Relaxed structures from a DFT study of an adlayer of NH2 on Ni/Si-terminated NiSi(010) (axes b < a < c)

They can include metastable forms and reference structures, such as a clean host or a free molecule. Learned potentials proposed many of the starting structures, and made any amorphous part.

A slab (H2NNi40Si40), relaxed in rev-vdW-DF2 with the first 32 atoms held:
83
Lattice="11.2008 0 0 -5.6004 10.3126 0 0 0 22.5" pbc="T T F"
Ni 1.742 0.04 6
Ni 7.342 0.04 6
Si -0.473 0.931 6
Si 5.128 0.931 6
Ni 1.058 2.618 6
Ni 6.659 2.618 6
Si 3.273 3.509 6
Si 8.873 3.509 6
Ni 1.742 5.196 6
Ni 7.343 5.196 6
Si -0.473 6.087 6
Si 5.128 6.087 6
Ni 1.058 7.774 6
Ni 6.659 7.774 6
Si -2.328 8.666 6
Si 3.273 8.666 6
Si 2.328 1.647 7.682
Si 7.928 1.647 7.682
Ni -1.058 2.538 7.682
Ni 4.542 2.538 7.682
Si 0.473 4.225 7.682
Si 6.073 4.225 7.682
Ni -1.742 5.117 7.682
Ni 3.858 5.117 7.682
Si -3.273 6.803 7.682
Si 2.328 6.803 7.682
Ni -1.058 7.695 7.682
Ni 4.542 7.695 7.682
Si 0.473 9.382 7.682
Si 6.073 9.382 7.682
Ni -1.742 10.273 7.682
Ni 3.858 10.273 7.682
Si -0.444 0.946 9.325
Si 5.145 0.967 9.328
Ni 1.072 2.646 9.342
Si 8.858 3.537 9.329
Ni 1.761 5.2 9.346
Si 3.259 8.655 9.346
Ni 1.746 0.046 9.35
Ni 7.335 0.046 9.374
Ni 6.65 2.642 9.366
Si 3.305 3.514 9.389
Ni 7.337 5.204 9.359
Si -0.473 6.108 9.366
Si 5.132 6.071 9.364
Ni 1.056 7.78 9.371
Ni 6.662 7.772 9.384
Si -2.337 8.646 9.357
Ni -1.744 10.308 10.935
Si 2.322 1.669 11.032
Si 7.971 1.68 11.006
Ni -1.064 2.572 10.951
Si 0.473 4.245 11.021
Ni -1.716 5.123 11.037
Si 2.358 6.761 11.037
Ni 4.55 7.668 11.026
Si 0.441 9.367 11.033
Si 6.006 9.386 10.998
Ni 3.861 10.276 10.952
Ni 4.509 2.522 11.15
Si 6.088 4.193 11.083
Ni 3.908 5.101 11.088
Si -3.265 6.772 11.061
Ni -1.11 7.72 11.112
Ni 1.599 0.132 12.504
Ni 7.413 0.063 12.49
Ni 1.084 7.792 12.541
Ni 6.701 2.597 12.605
Ni 1.002 2.656 12.564
Ni 1.718 5.228 12.601
Ni 7.385 5.198 12.609
Ni 6.729 7.878 12.578
Si 3.213 8.623 12.648
Si 5.263 0.804 12.663
Si 10.662 0.967 12.663
Si 8.845 3.432 12.695
Si 3.133 3.488 12.725
Si -0.395 6.078 12.679
Si 5.289 6.108 12.679
Si -2.35 8.895 12.688
N -1.268 9.995 13.95
H 3.677 0.219 14.538
H -0.603 9.514 14.574

A slab (H2NNi40Si40), relaxed in rev-vdW-DF2 with the first 32 atoms held:
83
Lattice="11.2008 0 0 -5.6004 10.3126 0 0 0 22.5" pbc="T T F"
Ni 1.742 0.04 6
Ni 7.342 0.04 6
Si -0.473 0.931 6
Si 5.128 0.931 6
Ni 1.058 2.618 6
Ni 6.659 2.618 6
Si 3.273 3.509 6
Si 8.873 3.509 6
Ni 1.742 5.196 6
Ni 7.343 5.196 6
Si -0.473 6.087 6
Si 5.128 6.087 6
Ni 1.058 7.774 6
Ni 6.659 7.774 6
Si -2.328 8.666 6
Si 3.273 8.666 6
Si 2.328 1.647 7.682
Si 7.928 1.647 7.682
Ni -1.058 2.538 7.682
Ni 4.542 2.538 7.682
Si 0.473 4.225 7.682
Si 6.073 4.225 7.682
Ni -1.742 5.117 7.682
Ni 3.858 5.117 7.682
Si -3.273 6.803 7.682
Si 2.328 6.803 7.682
Ni -1.058 7.695 7.682
Ni 4.542 7.695 7.682
Si 0.473 9.382 7.682
Si 6.073 9.382 7.682
Ni -1.742 10.273 7.682
Ni 3.858 10.273 7.682
Si -0.438 0.943 9.327
Si 8.865 3.53 9.336
Ni 1.758 5.199 9.342
Si -0.458 6.1 9.347
Si 5.138 6.087 9.341
Si 3.247 8.667 9.341
Ni 1.757 0.05 9.365
Ni 7.324 0.051 9.392
Si 5.112 0.949 9.37
Ni 1.075 2.634 9.354
Ni 6.646 2.629 9.363
Si 3.289 3.495 9.379
Ni 7.341 5.206 9.353
Ni 1.047 7.792 9.36
Ni 6.659 7.782 9.35
Si -2.326 8.677 9.361
Si 7.992 1.686 10.995
Ni -1.045 2.563 10.976
Si 0.484 4.242 11.029
Si 6.049 4.21 11.038
Ni -1.712 5.133 11.014
Ni 3.866 5.117 11.014
Si -3.278 6.783 11.038
Si 2.331 6.788 11.03
Ni -1.085 7.702 11.048
Ni 4.519 7.681 10.998
Si 6.033 9.367 11.011
Ni 3.883 10.282 10.965
Si 2.326 1.649 11.066
Ni 4.517 2.519 11.136
Si 0.435 9.38 11.066
Ni -1.724 10.291 11.072
Ni 1.669 0.065 12.545
Ni 7.404 0.103 12.475
Ni 6.737 2.662 12.55
Si -0.442 0.927 12.644
Ni 1.029 2.669 12.588
Ni 1.726 5.248 12.6
Ni 7.345 5.201 12.564
Ni 1.081 7.811 12.571
Ni 6.615 7.789 12.562
Si -2.485 8.653 12.617
Si 3.212 8.656 12.634
Si 3.167 3.528 12.695
Si 8.869 3.499 12.678
Si 5.195 6.038 12.666
Si -0.402 6.082 12.673
Si 5.26 0.917 12.764
N 4.637 0.582 14.346
H 3.656 0.709 14.59
H 5.254 0.667 15.153

A slab (H2NNi40Si40), relaxed in rev-vdW-DF2 with the first 32 atoms held:
83
Lattice="11.2008 0 0 -5.6004 10.3126 0 0 0 22.5" pbc="T T F"
Ni 1.742 0.04 6
Ni 7.342 0.04 6
Si -0.473 0.931 6
Si 5.128 0.931 6
Ni 1.058 2.618 6
Ni 6.659 2.618 6
Si 3.273 3.509 6
Si 8.873 3.509 6
Ni 1.742 5.196 6
Ni 7.343 5.196 6
Si -0.473 6.087 6
Si 5.128 6.087 6
Ni 1.058 7.774 6
Ni 6.659 7.774 6
Si -2.328 8.666 6
Si 3.273 8.666 6
Si 2.328 1.647 7.682
Si 7.928 1.647 7.682
Ni -1.058 2.538 7.682
Ni 4.542 2.538 7.682
Si 0.473 4.225 7.682
Si 6.073 4.225 7.682
Ni -1.742 5.117 7.682
Ni 3.858 5.117 7.682
Si -3.273 6.803 7.682
Si 2.328 6.803 7.682
Ni -1.058 7.695 7.682
Ni 4.542 7.695 7.682
Si 0.473 9.382 7.682
Si 6.073 9.382 7.682
Ni -1.742 10.273 7.682
Ni 3.858 10.273 7.682
Ni 7.352 0.035 9.33
Si -0.442 0.918 9.325
Si 5.142 0.964 9.336
Ni 1.063 2.639 9.347
Si 8.829 3.496 9.307
Si -0.443 6.113 9.324
Ni 1.75 0.053 9.351
Ni 6.644 2.651 9.372
Si 3.294 3.538 9.381
Ni 1.753 5.211 9.407
Ni 7.33 5.206 9.353
Si 5.131 6.09 9.369
Ni 1.073 7.786 9.385
Ni 6.654 7.782 9.356
Si -2.342 8.658 9.352
Si 3.289 8.657 9.361
Ni -1.081 2.509 10.934
Ni -1.738 5.093 10.894
Ni 3.861 0.003 10.96
Si 7.913 1.577 10.998
Si 2.329 1.677 11.032
Si 0.397 4.218 11.026
Si -3.267 6.792 11.034
Si 0.438 9.397 11.013
Si 6.078 9.383 11.043
Ni 3.885 10.258 11.007
Ni 4.528 2.577 11.082
Si 6.163 4.243 11.148
Ni 3.939 5.143 11.122
Si 2.378 6.805 11.07
Ni -1.103 7.698 11.053
Ni 4.562 7.692 11.072
Ni 1.634 5.253 12.543
Ni 1.026 7.816 12.542
Ni 7.315 0.043 12.582
Ni 1.723 0.126 12.575
Ni 6.65 2.559 12.574
Ni 1.005 2.666 12.571
Si 8.783 3.252 12.619
Ni 6.749 7.873 12.599
Si -0.438 0.919 12.667
Si 5.148 0.851 12.696
Si 3.118 3.536 12.661
Ni 7.602 5.237 12.734
Si -0.525 6.115 12.661
Si 5.383 6.099 12.694
Si 3.18 8.645 12.679
Si -2.326 8.792 12.676
N -1.843 5.812 13.927
H -2.066 6.653 14.476
H -1.594 5.071 14.594

A slab (H2NNi40Si40), relaxed in rev-vdW-DF2 with the first 32 atoms held:
83
Lattice="11.2008 0 0 -5.6004 10.3126 0 0 0 22.5" pbc="T T F"
Ni 1.742 0.04 6
Ni 7.342 0.04 6
Si -0.473 0.931 6
Si 5.128 0.931 6
Ni 1.058 2.618 6
Ni 6.659 2.618 6
Si 3.273 3.509 6
Si 8.873 3.509 6
Ni 1.742 5.196 6
Ni 7.343 5.196 6
Si -0.473 6.087 6
Si 5.128 6.087 6
Ni 1.058 7.774 6
Ni 6.659 7.774 6
Si -2.328 8.666 6
Si 3.273 8.666 6
Si 2.328 1.647 7.682
Si 7.928 1.647 7.682
Ni -1.058 2.538 7.682
Ni 4.542 2.538 7.682
Si 0.473 4.225 7.682
Si 6.073 4.225 7.682
Ni -1.742 5.117 7.682
Ni 3.858 5.117 7.682
Si -3.273 6.803 7.682
Si 2.328 6.803 7.682
Ni -1.058 7.695 7.682
Ni 4.542 7.695 7.682
Si 0.473 9.382 7.682
Si 6.073 9.382 7.682
Ni -1.742 10.273 7.682
Ni 3.858 10.273 7.682
Si 5.152 0.943 9.336
Ni 1.044 2.63 9.345
Ni 6.666 2.634 9.349
Si 3.254 3.52 9.337
Ni 7.355 5.2 9.345
Si -0.451 6.075 9.343
Si 5.139 6.094 9.341
Ni 1.056 7.784 9.348
Ni 6.652 7.78 9.344
Si -2.345 8.677 9.345
Ni 1.728 0.058 9.398
Ni 7.355 0.055 9.361
Si -0.489 0.943 9.369
Si 8.879 3.503 9.366
Ni 1.739 5.2 9.373
Si 3.266 8.687 9.358
Si 2.355 1.711 11.04
Ni 4.537 2.563 10.983
Si 6.065 4.243 11.022
Ni -1.714 5.112 11.022
Ni 3.873 5.139 11.008
Si -3.253 6.783 11.023
Si 2.316 6.802 11.043
Ni -1.064 7.679 10.988
Ni 4.503 7.695 11.025
Si 6.035 9.339 11.022
Si 0.452 9.374 11.021
Ni -1.714 10.293 10.991
Si 7.909 1.647 11.063
Ni -1.078 2.529 11.088
Si 0.503 4.16 11.099
Ni 3.873 10.296 11.107
Ni 1.795 0.04 12.422
Ni 7.3 0.063 12.576
Si -0.29 0.95 12.649
Si 5.188 0.913 12.646
Ni 6.606 2.676 12.58
Si 8.728 3.531 12.643
Ni 1.768 5.239 12.603
Ni 7.3 5.258 12.585
Ni 1.029 7.811 12.581
Ni 6.675 7.796 12.561
Si -2.379 8.622 12.628
Ni 1.19 2.661 12.737
Si 3.284 3.527 12.678
Si -0.381 6.053 12.651
Si 5.166 6.087 12.684
Si 3.154 8.638 12.669
N -0.17 1.742 14.242
H -0.919 2.348 14.592
H 0.303 1.254 15.005

A slab (H8N4Ni40Si40), relaxed in rev-vdW-DF2 with the first 32 atoms held:
92
Lattice="11.2008 0 0 -5.6004 10.3126 0 0 0 22.5" pbc="T T F"
Ni 1.742 0.04 6
Ni 7.342 0.04 6
Si -0.473 0.931 6
Si 5.128 0.931 6
Ni 1.058 2.618 6
Ni 6.659 2.618 6
Si 3.273 3.509 6
Si 8.873 3.509 6
Ni 1.742 5.196 6
Ni 7.343 5.196 6
Si -0.473 6.087 6
Si 5.128 6.087 6
Ni 1.058 7.774 6
Ni 6.659 7.774 6
Si -2.328 8.666 6
Si 3.273 8.666 6
Si 2.328 1.647 7.682
Si 7.928 1.647 7.682
Ni -1.058 2.538 7.682
Ni 4.542 2.538 7.682
Si 0.473 4.225 7.682
Si 6.073 4.225 7.682
Ni -1.742 5.117 7.682
Ni 3.858 5.117 7.682
Si -3.273 6.803 7.682
Si 2.328 6.803 7.682
Ni -1.058 7.695 7.682
Ni 4.542 7.695 7.682
Si 0.473 9.382 7.682
Si 6.073 9.382 7.682
Ni -1.742 10.273 7.682
Ni 3.858 10.273 7.682
Si -0.45 0.964 9.317
Ni 6.647 2.635 9.349
Ni 1.746 5.179 9.349
Si -0.454 6.056 9.342
Si 5.129 6.123 9.34
Ni 1.056 7.787 9.342
Si -2.347 8.701 9.317
Ni 1.737 0.051 9.405
Ni 7.334 0.059 9.374
Si 5.094 0.961 9.386
Ni 1.074 2.621 9.388
Si 3.287 3.473 9.372
Si 8.922 3.54 9.388
Ni 7.344 5.196 9.376
Ni 6.659 7.784 9.394
Si 3.27 8.647 9.365
Ni -1.04 7.702 10.905
Ni 3.871 10.306 10.924
Si 8.004 1.718 10.963
Si 0.47 4.2 11.029
Si 6.006 4.196 10.997
Ni 3.836 5.121 10.954
Si -3.195 6.774 10.999
Si 2.336 6.784 10.978
Si 0.402 9.393 10.989
Si 5.981 9.352 11.018
Si 2.35 1.642 11.074
Ni -1.034 2.525 11.124
Ni -1.654 5.121 11.12
Ni -1.714 10.261 11.111
Ni 4.472 2.538 11.191
Ni 4.457 7.665 11.167
Ni 7.311 0.145 12.372
Ni 6.702 2.651 12.499
Ni 7.363 5.178 12.458
Ni 6.62 7.718 12.469
Ni 1.233 7.923 12.527
Ni -3.848 10.304 12.472
Si -0.315 0.846 12.646
Ni 1.121 2.687 12.644
Ni 1.594 5.331 12.56
Si -2.465 8.528 12.605
Si 3.221 3.73 12.732
Si 5.24 5.932 12.654
Si -0.457 6.365 12.695
Si 3.325 8.936 12.715
Si 5.212 0.932 12.782
Si 8.81 3.483 12.759
N -1.501 7.486 13.926
N 4.307 4.858 13.977
N 4.34 10.079 13.968
N 4.607 0.54 14.396
H 9.253 0.323 14.499
H 3.646 5.414 14.541
H -0.878 8.113 14.461
H 3.615 0.721 14.571
H 4.968 4.391 14.614
H -2.142 7.017 14.581
H 4.999 9.644 14.63
H 5.177 0.887 15.17

A slab (H8N4Ni40Si40), relaxed in rev-vdW-DF2 with the first 32 atoms held:
92
Lattice="11.2008 0 0 -5.6004 10.3126 0 0 0 22.5" pbc="T T F"
Ni 1.742 0.04 6
Ni 7.342 0.04 6
Si -0.473 0.931 6
Si 5.128 0.931 6
Ni 1.058 2.618 6
Ni 6.659 2.618 6
Si 3.273 3.509 6
Si 8.873 3.509 6
Ni 1.742 5.196 6
Ni 7.343 5.196 6
Si -0.473 6.087 6
Si 5.128 6.087 6
Ni 1.058 7.774 6
Ni 6.659 7.774 6
Si -2.328 8.666 6
Si 3.273 8.666 6
Si 2.328 1.647 7.682
Si 7.928 1.647 7.682
Ni -1.058 2.538 7.682
Ni 4.542 2.538 7.682
Si 0.473 4.225 7.682
Si 6.073 4.225 7.682
Ni -1.742 5.117 7.682
Ni 3.858 5.117 7.682
Si -3.273 6.803 7.682
Si 2.328 6.803 7.682
Ni -1.058 7.695 7.682
Ni 4.542 7.695 7.682
Si 0.473 9.382 7.682
Si 6.073 9.382 7.682
Ni -1.742 10.273 7.682
Ni 3.858 10.273 7.682
Ni 7.359 0.029 9.34
Si 5.161 0.921 9.333
Si -0.453 0.956 9.319
Si 3.241 3.557 9.309
Si -2.319 8.689 9.347
Ni 1.737 0.037 9.383
Ni 1.052 2.637 9.394
Ni 6.675 2.648 9.37
Si 8.893 3.529 9.376
Ni 1.734 5.213 9.37
Ni 7.345 5.216 9.377
Si -0.479 6.069 9.361
Si 5.066 6.132 9.398
Ni 1.063 7.763 9.351
Ni 6.648 7.775 9.362
Si 3.27 8.602 9.373
Ni 4.536 2.58 10.883
Ni 3.842 10.254 10.911
Si 2.42 1.634 10.983
Si 7.998 1.636 10.983
Si 5.98 4.307 10.978
Si -3.179 6.819 10.981
Ni -1.018 7.692 10.985
Si 5.995 9.319 11.004
Si 0.463 9.365 10.984
Ni -1.088 2.509 11.087
Si 0.429 4.235 11.051
Ni -1.691 5.107 11.111
Ni 3.85 5.132 11.146
Si 2.272 6.778 11.091
Ni -1.671 10.268 11.06
Ni 4.432 7.683 11.234
Ni 6.686 2.725 12.345
Ni 1.038 2.561 12.437
Ni 7.343 5.25 12.445
Ni -3.806 10.305 12.416
Ni 7.154 0.19 12.531
Ni 6.721 7.776 12.487
Si -0.331 0.783 12.598
Si 3.118 3.4 12.615
Ni 1.689 5.194 12.607
Ni 1.101 7.908 12.634
Si 5.064 1.182 12.655
Si 8.791 3.498 12.75
Si -0.385 6.163 12.73
Si -2.346 8.587 12.688
Si 3.206 8.942 12.744
Si 5.226 6.078 12.807
N 4.063 2.307 13.914
N 4.291 10.108 13.934
H 9.281 0.456 14.445
H 4.724 2.896 14.447
N 9.379 3.106 14.368
N 4.644 5.706 14.428
H -0.836 3.319 14.547
H 3.416 1.854 14.575
H 3.661 5.898 14.638
H 4.922 9.658 14.611
H 8.803 3.484 15.124
H 5.246 6.01 15.195

A slab (H8N4Ni40Si40), relaxed in rev-vdW-DF2 with the first 32 atoms held:
92
Lattice="11.2008 0 0 -5.6004 10.3126 0 0 0 22.5" pbc="T T F"
Ni 1.742 0.04 6
Ni 7.342 0.04 6
Si -0.473 0.931 6
Si 5.128 0.931 6
Ni 1.058 2.618 6
Ni 6.659 2.618 6
Si 3.273 3.509 6
Si 8.873 3.509 6
Ni 1.742 5.196 6
Ni 7.343 5.196 6
Si -0.473 6.087 6
Si 5.128 6.087 6
Ni 1.058 7.774 6
Ni 6.659 7.774 6
Si -2.328 8.666 6
Si 3.273 8.666 6
Si 2.328 1.647 7.682
Si 7.928 1.647 7.682
Ni -1.058 2.538 7.682
Ni 4.542 2.538 7.682
Si 0.473 4.225 7.682
Si 6.073 4.225 7.682
Ni -1.742 5.117 7.682
Ni 3.858 5.117 7.682
Si -3.273 6.803 7.682
Si 2.328 6.803 7.682
Ni -1.058 7.695 7.682
Ni 4.542 7.695 7.682
Si 0.473 9.382 7.682
Si 6.073 9.382 7.682
Ni -1.742 10.273 7.682
Ni 3.858 10.273 7.682
Si 5.147 0.97 9.31
Ni 1.033 2.641 9.347
Ni 6.668 2.629 9.345
Si 5.162 6.045 9.341
Si 3.253 8.703 9.317
Ni 1.73 0.061 9.369
Ni 7.343 0.063 9.397
Si -0.506 0.96 9.379
Si 3.301 3.543 9.374
Si 8.902 3.498 9.386
Ni 1.727 5.193 9.393
Ni 7.359 5.178 9.361
Si -0.503 6.097 9.38
Ni 1.05 7.772 9.382
Ni 6.666 7.776 9.354
Si -2.34 8.645 9.356
Ni 3.85 0.008 10.915
Ni 4.581 7.694 10.895
Si 2.378 1.728 10.961
Si 0.391 4.207 11.037
Si 6.099 4.178 11.044
Si -3.253 6.761 11.011
Si 2.44 6.78 10.964
Si 0.351 9.376 10.964
Si 6.001 9.402 10.985
Si 7.931 1.667 11.064
Ni 4.532 2.536 11.069
Ni -1.757 5.099 11.098
Ni 3.963 5.121 11.118
Ni -1.122 7.657 11.123
Ni 3.886 10.275 11.099
Ni -1.117 2.524 11.162
Ni 1.717 0.148 12.371
Ni 1.751 5.226 12.435
Ni 1.071 7.778 12.367
Ni 1.736 10.291 12.426
Ni 1.102 2.663 12.526
Ni 6.818 7.925 12.507
Ni 6.587 2.588 12.624
Ni 7.223 5.294 12.608
Si 3.173 8.546 12.588
Si 5.228 0.765 12.665
Si 3.207 3.522 12.715
Si 8.652 3.526 12.711
Si 5.169 6.343 12.696
Si -2.288 8.894 12.66
Si -0.385 0.925 12.779
Si -0.37 6.084 12.756
N 4.107 7.497 13.914
N -1.261 9.909 13.965
N 10.211 0.521 14.389
N -0.958 6.045 14.403
H 4.736 8.114 14.454
H 3.684 0.108 14.574
H 9.225 0.738 14.563
H -1.933 5.809 14.593
H 3.458 7.039 14.568
H -0.59 9.398 14.557
H -0.342 5.636 15.104
H -0.416 0.883 15.155

A slab (H8N4Ni40Si40), relaxed in rev-vdW-DF2 with the first 32 atoms held:
92
Lattice="11.2008 0 0 -5.6004 10.3126 0 0 0 22.5" pbc="T T F"
Ni 1.742 0.04 6
Ni 7.342 0.04 6
Si -0.473 0.931 6
Si 5.128 0.931 6
Ni 1.058 2.618 6
Ni 6.659 2.618 6
Si 3.273 3.509 6
Si 8.873 3.509 6
Ni 1.742 5.196 6
Ni 7.343 5.196 6
Si -0.473 6.087 6
Si 5.128 6.087 6
Ni 1.058 7.774 6
Ni 6.659 7.774 6
Si -2.328 8.666 6
Si 3.273 8.666 6
Si 2.328 1.647 7.682
Si 7.928 1.647 7.682
Ni -1.058 2.538 7.682
Ni 4.542 2.538 7.682
Si 0.473 4.225 7.682
Si 6.073 4.225 7.682
Ni -1.742 5.117 7.682
Ni 3.858 5.117 7.682
Si -3.273 6.803 7.682
Si 2.328 6.803 7.682
Ni -1.058 7.695 7.682
Ni 4.542 7.695 7.682
Si 0.473 9.382 7.682
Si 6.073 9.382 7.682
Ni -1.742 10.273 7.682
Ni 3.858 10.273 7.682
Si -0.45 0.969 9.307
Si 5.15 0.969 9.307
Ni 1.049 2.651 9.335
Ni 6.65 2.651 9.336
Ni 1.736 0.043 9.37
Ni 7.336 0.043 9.37
Si 3.3 3.534 9.37
Si 8.9 3.534 9.369
Ni 1.74 5.195 9.384
Ni 7.34 5.195 9.384
Si -0.481 6.091 9.377
Si 5.12 6.091 9.377
Ni 1.061 7.764 9.387
Ni 6.662 7.764 9.387
Si -2.324 8.633 9.364
Si 3.276 8.633 9.364
Ni -1.755 10.311 10.895
Ni 3.846 10.311 10.894
Si 2.353 1.717 10.977
Si 7.954 1.717 10.977
Si -3.199 6.774 11.015
Si 2.401 6.774 11.015
Si 0.367 9.36 10.969
Si 5.967 9.36 10.969
Ni -1.088 2.534 11.086
Ni 4.512 2.534 11.087
Si 0.444 4.204 11.051
Si 6.045 4.204 11.051
Ni -1.682 5.098 11.097
Ni 3.918 5.099 11.097
Ni -1.057 7.654 11.153
Ni 4.543 7.654 11.154
Ni 1.714 0.085 12.331
Ni 7.315 0.085 12.331
Ni 1.742 5.234 12.5
Ni 7.343 5.234 12.499
Ni 1.216 7.883 12.519
Ni 6.817 7.883 12.519
Si -0.393 0.809 12.631
Si 5.207 0.809 12.631
Ni 1.033 2.601 12.571
Ni 6.633 2.6 12.571
Si 3.127 3.475 12.7
Si 8.727 3.474 12.7
Si -2.278 8.878 12.661
Si 3.323 8.878 12.662
Si -0.31 6.167 12.789
Si 5.291 6.166 12.789
N -1.255 9.961 13.942
N 4.345 9.963 13.942
N -0.964 6.201 14.411
N 4.639 6.197 14.412
H 3.673 0.157 14.534
H 9.272 0.16 14.532
H -1.979 6.146 14.529
H 3.626 6.141 14.534
H -0.575 9.482 14.551
H 5.024 9.486 14.552
H -0.489 5.641 15.118
H 5.118 5.637 15.118

A slab (H12N6Ni40Si40), relaxed in rev-vdW-DF2 with the first 32 atoms held:
98
Lattice="11.2008 0 0 -5.6004 10.3126 0 0 0 22.5" pbc="T T F"
Ni 1.742 0.04 6
Ni 7.342 0.04 6
Si -0.473 0.931 6
Si 5.128 0.931 6
Ni 1.058 2.618 6
Ni 6.659 2.618 6
Si 3.273 3.509 6
Si 8.873 3.509 6
Ni 1.742 5.196 6
Ni 7.343 5.196 6
Si -0.473 6.087 6
Si 5.128 6.087 6
Ni 1.058 7.774 6
Ni 6.659 7.774 6
Si -2.328 8.666 6
Si 3.273 8.666 6
Si 2.328 1.647 7.682
Si 7.928 1.647 7.682
Ni -1.058 2.538 7.682
Ni 4.542 2.538 7.682
Si 0.473 4.225 7.682
Si 6.073 4.225 7.682
Ni -1.742 5.117 7.682
Ni 3.858 5.117 7.682
Si -3.273 6.803 7.682
Si 2.328 6.803 7.682
Ni -1.058 7.695 7.682
Ni 4.542 7.695 7.682
Si 0.473 9.382 7.682
Si 6.073 9.382 7.682
Ni -1.742 10.273 7.682
Ni 3.858 10.273 7.682
Si -0.429 6.134 9.292
Si 5.172 6.134 9.292
Ni 1.736 0.043 9.389
Ni 7.337 0.043 9.388
Si 5.093 0.93 9.392
Si 10.693 0.93 9.392
Ni 1.055 2.596 9.378
Ni 6.655 2.596 9.377
Si 3.268 3.457 9.351
Si 8.868 3.457 9.351
Ni 1.744 5.194 9.353
Ni 7.345 5.193 9.353
Ni 1.061 7.821 9.374
Ni 6.661 7.821 9.374
Si -2.298 8.706 9.369
Si 3.303 8.706 9.37
Ni -1.744 5.132 10.841
Ni 3.856 5.133 10.84
Si 0.37 4.189 10.941
Si 5.971 4.189 10.941
Si 2.399 1.613 11.013
Si 7.999 1.613 11.013
Si -3.19 6.859 10.956
Si 2.41 6.859 10.956
Si 0.41 9.399 11.039
Si 6.011 9.399 11.04
Ni -1.062 2.5 11.15
Ni 4.538 2.501 11.149
Ni -1.089 7.697 11.076
Ni 4.511 7.696 11.076
Ni -1.697 10.253 11.169
Ni 3.903 10.252 11.169
Ni 1.728 5.232 12.28
Ni 7.329 5.232 12.28
Ni 1.042 7.766 12.435
Ni 6.643 7.765 12.436
Ni 1.716 0.082 12.504
Ni 7.316 0.081 12.504
Ni 1.22 2.73 12.505
Ni 6.821 2.729 12.505
Si -0.367 5.977 12.55
Si 5.234 5.977 12.55
Si 3.337 3.742 12.653
Si 8.938 3.742 12.654
Si -0.329 1.04 12.809
Si 5.271 1.041 12.809
Si -2.462 8.615 12.755
Si 3.138 8.614 12.756
N -1.249 4.888 13.886
N 4.352 4.888 13.886
N 4.643 1.173 14.443
N 10.243 1.171 14.443
H -1.901 5.481 14.425
H 3.7 5.48 14.426
N -1.85 8.179 14.36
N 3.747 8.179 14.361
H -0.585 4.442 14.535
H 5.016 4.44 14.534
H -0.864 8.392 14.537
H 4.733 8.389 14.539
H 3.63 1.147 14.578
H 9.231 1.145 14.579
H -2.426 8.507 15.138
H 3.17 8.51 15.138
H 5.125 0.667 15.184
H 10.725 0.664 15.184

A slab (H12N6Ni40Si40), relaxed in rev-vdW-DF2 with the first 32 atoms held:
98
Lattice="11.2008 0 0 -5.6004 10.3126 0 0 0 22.5" pbc="T T F"
Ni 1.742 0.04 6
Ni 7.342 0.04 6
Si -0.473 0.931 6
Si 5.128 0.931 6
Ni 1.058 2.618 6
Ni 6.659 2.618 6
Si 3.273 3.509 6
Si 8.873 3.509 6
Ni 1.742 5.196 6
Ni 7.343 5.196 6
Si -0.473 6.087 6
Si 5.128 6.087 6
Ni 1.058 7.774 6
Ni 6.659 7.774 6
Si -2.328 8.666 6
Si 3.273 8.666 6
Si 2.328 1.647 7.682
Si 7.928 1.647 7.682
Ni -1.058 2.538 7.682
Ni 4.542 2.538 7.682
Si 0.473 4.225 7.682
Si 6.073 4.225 7.682
Ni -1.742 5.117 7.682
Ni 3.858 5.117 7.682
Si -3.273 6.803 7.682
Si 2.328 6.803 7.682
Ni -1.058 7.695 7.682
Ni 4.542 7.695 7.682
Si 0.473 9.382 7.682
Si 6.073 9.382 7.682
Ni -1.742 10.273 7.682
Ni 3.858 10.273 7.682
Si 5.164 0.987 9.298
Ni 6.66 7.765 9.343
Si -2.351 8.636 9.336
Si 3.245 8.689 9.302
Ni 1.734 0.06 9.354
Ni 7.354 0.062 9.376
Si -0.493 0.965 9.367
Ni 6.684 2.642 9.397
Ni 1.04 2.652 9.375
Si 3.305 3.55 9.377
Si 8.915 3.518 9.393
Ni 1.723 5.189 9.389
Ni 7.358 5.177 9.374
Si 5.142 6.033 9.353
Si -0.526 6.081 9.398
Ni 1.043 7.761 9.38
Si 2.411 1.722 10.947
Ni 4.574 7.688 10.881
Si 0.355 9.381 10.93
Ni -1.744 10.309 10.859
Si 7.994 1.644 11.043
Si 0.356 4.237 11.032
Si 6.062 4.219 11.044
Si -3.24 6.766 10.999
Si 2.44 6.761 10.953
Si 6.001 9.387 10.953
Ni 4.515 2.545 11.098
Ni -1.12 7.67 11.09
Ni 3.891 10.249 11.061
Ni -1.114 2.518 11.153
Ni -1.774 5.089 11.199
Ni 3.946 5.105 11.179
Ni 1.741 0.128 12.309
Ni 1.061 7.773 12.321
Ni 1.078 2.658 12.432
Ni 1.706 5.24 12.44
Ni 1.744 10.287 12.394
Ni 6.616 2.589 12.477
Ni 6.819 7.926 12.481
Si 5.245 0.787 12.587
Ni 7.204 5.323 12.601
Si 3.159 8.538 12.563
Si -2.27 8.897 12.639
Si -0.346 0.89 12.719
Si 5.15 6.37 12.698
Si 3.167 3.513 12.776
Si 8.664 3.524 12.779
Si -0.417 6.141 12.785
N 4.108 7.524 13.909
N -1.265 9.994 13.906
N 10.306 0.394 14.332
N 3.789 3.17 14.394
N -0.999 6.228 14.435
H 4.729 8.177 14.418
H 3.677 0.255 14.457
N 9.158 3.441 14.472
H -0.61 9.527 14.548
H 9.335 0.612 14.571
H 4.777 3.376 14.563
H 3.47 7.08 14.582
H -1.1 3.122 14.698
H -1.579 5.441 14.756
H -0.27 0.662 15.096
H 8.473 3.021 15.1
H -0.266 6.421 15.12
H 3.212 3.508 15.166
